Relaxed crystal structures

CsF (Pm-3m), relaxed in r2SCAN+rVV10:
{"group": "Pm-3m", "cell": {"a": 3.599}, "sites": [["Cs", "1a", 0, 0, 0], ["F", "1b", 0.5, 0.5, 0.5]]}

CsSnBi (P3m1), relaxed in r2SCAN+rVV10:
{"group": "P3m1", "cell": {"a": 4.618, "c": 6.9}, "sites": [["Cs", "1a", 0, 0, 0], ["Bi", "1b", "1/3", "2/3", 0.4009], ["Sn", "1c", "2/3", "1/3", 0.6045]]}

CsSnTeF (P4mm), relaxed in r2SCAN+rVV10:
{"group": "P4mm", "cell": {"a": 4.421, "c": 7.333}, "sites": [["Te", "1b", 0.5, 0.5, 0], ["Sn", "1a", 0, 0, 0.0466], ["F", "1a", 0, 0, 0.3421], ["Cs", "1b", 0.5, 0.5, 0.4842]]}

Cs2BaCdBi2 (Pmc21), relaxed in r2SCAN+rVV10:
{"group": "Pmc2_1", "cell": {"a": 5.286, "b": 10.722, "c": 8.661}, "sites": [["Cd", "2a", 0, 0.8333, 0.145], ["Bi", "2a", 0, 0.1035, 0.279], ["Bi", "2b", 0.5, 0.7034, 0.2364], ["Ba", "2b", 0.5, 0.0388, 0.9938], ["Cs", "2b", 0.5, 0.3409, 0.3182], ["Cs", "2a", 0, 0.4253, 1.0051]]}

Cs2SnSbF (R3m), relaxed in r2SCAN+rVV10:
{"group": "R3m", "cell": {"a": 4.417, "c": 31.042}, "sites": [["F", "3a", 0, 0, 0], ["Cs", "3a", 0, 0, 0.3866], ["Sb", "3a", 0, 0, 0.8101], ["Sn", "3a", 0, 0, 0.1885], ["Cs", "3a", 0, 0, 0.6158]]}

Cs2PbSbF (R3m), relaxed in r2SCAN+rVV10:
{"group": "R3m", "cell": {"a": 4.515, "c": 30.418}, "sites": [["F", "3a", 0, 0, 0], ["Cs", "3a", 0, 0, 0.3889], ["Sb", "3a", 0, 0, 0.8108], ["Pb", "3a", 0, 0, 0.1916], ["Cs", "3a", 0, 0, 0.6192]]}

Cs2BaCdBiAs (Pmc21), relaxed in r2SCAN+rVV10:
{"group": "Pmc2_1", "cell": {"a": 5.051, "b": 10.6, "c": 8.381}, "sites": [["Cd", "2a", 0, 0.843, 0.145], ["As", "2a", 0, 0.0876, 0.2753], ["Bi", "2b", 0.5, 0.697, 0.2241], ["Ba", "2b", 0.5, 0.042, -0.0159], ["Cs", "2b", 0.5, 0.3143, 0.2922], ["Cs", "2a", 0, 0.4439, -0.0003]]}

Cs2SrCdBiAs (Pmc21), relaxed in r2SCAN+rVV10:
{"group": "Pmc2_1", "cell": {"a": 4.941, "b": 10.697, "c": 8.07}, "sites": [["Cd", "2a", 0, 0.8464, 0.145], ["As", "2a", 0, 0.0868, 0.2804], ["Bi", "2b", 0.5, 0.7058, 0.2428], ["Sr", "2b", 0.5, 0.0375, -0.0114], ["Cs", "2b", 0.5, 0.3129, 0.2966], ["Cs", "2a", 0, 0.4494, 0.0064]]}

Cs2SrCdBiAs (Pmc21), relaxed in PBE0:
{"group": "Pmc2_1", "cell": {"a": 4.967, "b": 10.862, "c": 8.192}, "sites": [["Cd", "2a", 0, 0.8485, 0.145], ["As", "2a", 0, 0.085, 0.2794], ["Bi", "2b", 0.5, 0.7076, 0.2377], ["Sr", "2b", 0.5, 0.0379, 0.9819], ["Cs", "2b", 0.5, 0.3084, 0.2987], ["Cs", "2a", 0, 0.4403, 0.0009]]}

Cs2NaCdBiTe (Pmc21), relaxed in r2SCAN+rVV10:
{"group": "Pmc2_1", "cell": {"a": 5.18, "b": 10.409, "c": 8.349}, "sites": [["Cd", "2a", 0, 0.831, 0.145], ["Te", "2a", 0, 0.0952, 0.2861], ["Bi", "2b", 0.5, 0.7113, 0.247], ["Na", "2b", 0.5, 0.032, -0.0157], ["Cs", "2b", 0.5, 0.3275, 0.3126], ["Cs", "2a", 0, 0.4212, 0.0098]]}

Cs3CdBiTe (Pmc21), relaxed in r2SCAN:
{"group": "Pmc2_1", "cell": {"a": 5.086, "b": 10.281, "c": 10.913}, "sites": [["Cd", "2a", 0, 0.8095, 0.145], ["Te", "2a", 0, 0.0912, 0.1653], ["Bi", "2b", 0.5, 0.6643, 0.1573], ["Cs", "2b", 0.5, 0.037, 0.9108], ["Cs", "2b", 0.5, 0.3138, 0.2954], ["Cs", "2a", 0, 0.4059, 0.9669]]}

Cs2SrCdBiAs (P4/nmm), relaxed in r2SCAN+rVV10:
{"group": "P4/nmm", "origin": 1, "cell": {"a": 5.229, "c": 17.226}, "sites": [["Cd", "2a", 0, 0, 0], ["Sr", "2b", 0, 0, 0.5], ["Bi", "2c", 0, 0.5, 0.0932], ["Cs", "2c", 0, 0.5, 0.8245], ["As", "2c", 0, 0.5, 0.5972], ["Cs", "2c", 0, 0.5, 0.3186]]}

Cs2SrCdBiAs (Pbam), relaxed in r2SCAN+rVV10:
{"group": "Pbam", "cell": {"a": 7.969, "b": 21.913, "c": 4.896}, "sites": [["Cs", "2a", 0, 0, 0], ["Cs", "2c", 0, 0.5, 0], ["Cd", "4g", 0.1585, 0.1733, 0], ["As", "4g", 0.2879, 0.2913, 0], ["Bi", "4h", 0.2532, 0.1027, 0.5], ["Sr", "4h", 0.9933, 0.268, 0.5], ["Cs", "4h", 0.2737, 0.4017, 0.5]]}
